Relaxed structures: P6/mmm ScB2(10-11) on Fm-3m Cu(111)

5 cells of ScB2(10-11) on 13 of Cu(111), with [4-51-3] along [3-41]; the film is strained by +2.1% and +0.3% in the plane and −0.2% along its normal. The learned potential PET-MAD placed the film on the substrate, for up to three pairs of terminations. DFT then relaxed up to 6 Å on each side of the interface, with the rest of the substrate held and the rest of the film rigid, and the same atoms of each slab alone.

The interface (60 B, 78 Cu and 30 Sc atoms), relaxed in r2SCAN+rVV10:
168
Lattice="-2.5239 8.7432 0 -6.3098 -6.5574 0 0 0 38.4" pbc="T T F"
Cu -6.309 -3.648 7.598
Cu -3.785 -3.648 7.598
Cu -7.571 -1.462 7.598
Cu -5.047 -1.462 7.598
Cu -2.523 -1.462 7.598
Cu -6.309 0.724 7.598
Cu -3.785 0.724 7.598
Cu -1.261 0.724 7.598
Cu -7.571 2.909 7.598
Cu -5.047 2.909 7.598
Cu -2.523 2.909 7.598
Cu -3.785 5.095 7.598
Cu -2.523 7.281 7.598
Cu -6.31 -5.106 9.626
Cu -5.048 -2.92 9.626
Cu -6.31 -0.734 9.626
Cu -3.786 -0.734 9.626
Cu -1.262 -0.734 9.626
Cu -7.572 1.452 9.626
Cu -5.048 1.452 9.626
Cu -2.524 1.452 9.626
Cu -6.31 3.638 9.626
Cu -3.786 3.638 9.626
Cu -1.262 3.638 9.626
Cu -5.048 5.823 9.626
Cu -2.524 5.823 9.626
Cu -5.043 -4.369 11.658
Cu -6.305 -2.184 11.658
Cu -3.781 -2.184 11.658
Cu -7.567 0.002 11.658
Cu -5.043 0.002 11.658
Cu -2.519 0.002 11.658
Cu -8.829 2.188 11.658
Cu -6.305 2.188 11.658
Cu -3.781 2.188 11.658
Cu -1.257 2.188 11.658
Cu -5.043 4.374 11.658
Cu -2.519 4.374 11.658
Cu -3.781 6.559 11.658
Cu -6.303 -3.608 13.702
Cu -3.797 -3.638 13.729
Cu -7.601 -1.458 13.735
Cu -5.043 -1.452 13.738
Cu -2.545 -1.462 13.714
Cu -6.305 0.718 13.679
Cu -3.774 0.708 13.705
Cu -1.242 0.734 13.674
Cu -7.558 2.903 13.693
Cu -5.029 2.939 13.675
Cu -2.522 2.912 13.709
Cu -3.785 5.132 13.731
Cu -2.519 7.269 13.718
Cu -5.055 1.486 15.639
Cu -6.283 -5.052 15.665
Cu -6.362 -0.746 15.733
Cu -1.293 -0.733 15.668
Cu -7.537 1.403 15.74
Cu -2.491 1.399 15.719
Cu -6.291 3.614 15.738
Cu -3.765 3.706 15.72
Cu -5.049 -2.88 15.83
Cu -1.284 3.629 15.794
Cu -5.091 5.832 15.808
Cu -3.779 -0.744 15.897
Cu -2.544 5.84 15.961
Cu -0.021 0.02 17.524
Cu -3.795 2.205 17.548
Cu -5.214 0.15 17.631
Cu -5.013 -4.412 17.734
Cu -6.372 -2.097 17.832
Cu -1.232 2.066 17.8
Cu -5.02 4.337 17.823
Cu -3.985 6.806 17.799
Cu -6.404 2.189 17.908
Cu -2.509 4.23 17.986
Cu -3.888 -2.261 18.133
Cu -7.773 0.018 18.211
Cu -2.778 0.133 18.187
B -7.569 -1.712 19.703
B -2.056 1.752 19.735
B -6.1 4.409 19.687
B -2.745 -1.319 19.751
B -6.83 1.304 19.778
Sc -6.023 -3.722 20.027
Sc -5.24 -0.691 20.036
Sc -0.449 -0.253 20.012
Sc -4.497 2.382 20.001
Sc -3.74 5.445 20.036
B -6.965 2.99 20.349
B -2.2 3.437 20.324
B -3.699 -2.686 20.373
B -7.716 -0.069 20.41
B -2.909 0.359 20.395
B -5.578 -5.472 21.777
B -4.814 -2.41 21.797
B -4.057 0.644 21.788
B -3.31 3.712 21.781
B -2.539 6.766 21.802
Sc -7.29 -1.81 22.134
Sc -2.487 -1.37 22.149
Sc -1.728 1.699 22.137
Sc -5.774 4.316 22.125
Sc -6.52 1.259 22.151
B -5.736 -3.809 22.502
B -4.974 -0.752 22.514
B -4.219 2.311 22.496
B -3.463 5.369 22.511
B -2.701 8.43 22.505
B -6.818 -3.543 23.934
B -6.059 -0.484 23.937
B -1.263 -0.043 23.933
B -5.302 2.58 23.931
B -4.546 5.635 23.937
Sc -4.504 -2.49 24.275
Sc -3.746 0.57 24.275
Sc -7.783 3.192 24.273
Sc -2.989 3.628 24.272
Sc -2.234 6.692 24.277
B -6.99 -1.876 24.642
B -2.194 -1.438 24.642
B -6.232 1.185 24.642
B -1.437 1.622 24.642
B -5.475 4.245 24.642
B -3.292 -1.167 26.077
B -7.331 1.456 26.077
B -2.535 1.893 26.077
B -6.574 4.516 26.077
B -1.778 4.954 26.077
Sc -6.518 -3.614 26.431
Sc -5.761 -0.554 26.431
Sc -0.966 -0.117 26.431
Sc -5.004 2.506 26.431
Sc -4.247 5.566 26.431
B -4.212 -2.562 26.782
B -3.455 0.498 26.782
B -7.493 3.121 26.782
B -2.698 3.558 26.782
B -1.941 6.618 26.782
B -6.049 -5.356 28.237
B -5.291 -2.296 28.237
B -4.534 0.764 28.237
B -3.777 3.824 28.237
B -3.02 6.884 28.237
Sc -2.972 -1.245 28.524
Sc -7.011 1.378 28.524
Sc -2.215 1.815 28.524
Sc -6.254 4.438 28.524
Sc -1.458 4.875 28.524
B -6.187 -3.697 28.942
B -5.43 -0.637 28.942
B -0.635 -0.2 28.942
B -4.673 2.423 28.942
B -3.916 5.483 28.942
B -6.592 -0.349 30.418
B -1.797 0.088 30.418
B -5.835 2.711 30.418
B -1.04 3.148 30.418
B -5.078 5.771 30.418
Sc -5.76 -5.426 30.76
Sc -5.002 -2.366 30.76
Sc -4.245 0.694 30.76
Sc -3.488 3.754 30.76
Sc -2.731 6.814 30.76
B -7.521 -1.745 30.863
B -2.726 -1.308 30.863
B -6.764 1.315 30.863
B -1.969 1.752 30.863
B -6.007 4.375 30.863

The strained slab of P6/mmm ScB2(10-11) alone (60 B and 30 Sc atoms), relaxed in r2SCAN+rVV10:
90
Lattice="-2.5239 8.7432 0 -6.3098 -6.5574 0 0 0 25.6" pbc="T T F"
B -7.547 -1.759 7.296
B -2.752 -1.322 7.296
B -6.79 1.301 7.296
B -1.994 1.738 7.296
B -6.033 4.361 7.296
Sc -6.013 -3.762 7.4
Sc -5.256 -0.702 7.4
Sc -0.461 -0.265 7.4
Sc -4.499 2.358 7.4
Sc -3.742 5.418 7.4
B -3.679 -2.716 7.748
B -7.717 -0.093 7.748
B -2.922 0.344 7.748
B -6.96 2.967 7.748
B -2.165 3.404 7.748
B -5.596 -5.489 9.21
B -4.839 -2.429 9.21
B -4.082 0.631 9.21
B -3.325 3.691 9.21
B -2.568 6.751 9.21
Sc -7.284 -1.824 9.623
Sc -2.489 -1.387 9.623
Sc -6.527 1.236 9.623
Sc -1.732 1.673 9.623
Sc -5.77 4.296 9.623
B -5.74 -3.83 9.923
B -4.983 -0.77 9.923
B -4.226 2.29 9.923
B -3.469 5.351 9.923
B -2.712 8.411 9.923
B -6.809 -3.566 11.369
B -6.052 -0.506 11.369
B -1.257 -0.069 11.369
B -5.295 2.554 11.369
B -4.538 5.615 11.369
Sc -4.5 -2.513 11.705
Sc -3.742 0.547 11.705
Sc -7.781 3.17 11.705
Sc -2.985 3.607 11.705
Sc -2.228 6.667 11.705
B -6.984 -1.899 12.083
B -2.188 -1.462 12.083
B -6.227 1.161 12.083
B -1.431 1.598 12.083
B -5.469 4.221 12.083
B -3.287 -1.19 13.518
B -7.325 1.433 13.518
B -2.529 1.87 13.518
B -6.568 4.493 13.518
B -1.772 4.93 13.518
Sc -6.512 -3.638 13.873
Sc -5.755 -0.578 13.873
Sc -0.96 -0.141 13.873
Sc -4.998 2.482 13.873
Sc -4.241 5.542 13.873
B -4.206 -2.586 14.223
B -3.449 0.474 14.223
B -7.487 3.097 14.223
B -2.692 3.534 14.223
B -1.935 6.595 14.223
B -6.043 -5.38 15.678
B -5.285 -2.32 15.678
B -4.528 0.741 15.678
B -3.771 3.801 15.678
B -3.014 6.861 15.678
Sc -2.966 -1.269 15.966
Sc -7.005 1.354 15.966
Sc -2.209 1.791 15.966
Sc -6.248 4.414 15.966
Sc -1.452 4.851 15.966
B -6.181 -3.721 16.383
B -5.424 -0.661 16.383
B -0.629 -0.224 16.383
B -4.667 2.399 16.383
B -3.91 5.459 16.383
B -6.586 -0.373 17.859
B -1.791 0.065 17.859
B -5.829 2.687 17.859
B -1.034 3.125 17.859
B -5.072 5.748 17.859
Sc -5.754 -5.45 18.201
Sc -4.996 -2.39 18.201
Sc -4.239 0.67 18.201
Sc -3.482 3.731 18.201
Sc -2.725 6.791 18.201
B -7.515 -1.769 18.305
B -2.72 -1.331 18.305
B -6.758 1.292 18.305
B -1.963 1.729 18.305
B -6.001 4.352 18.305
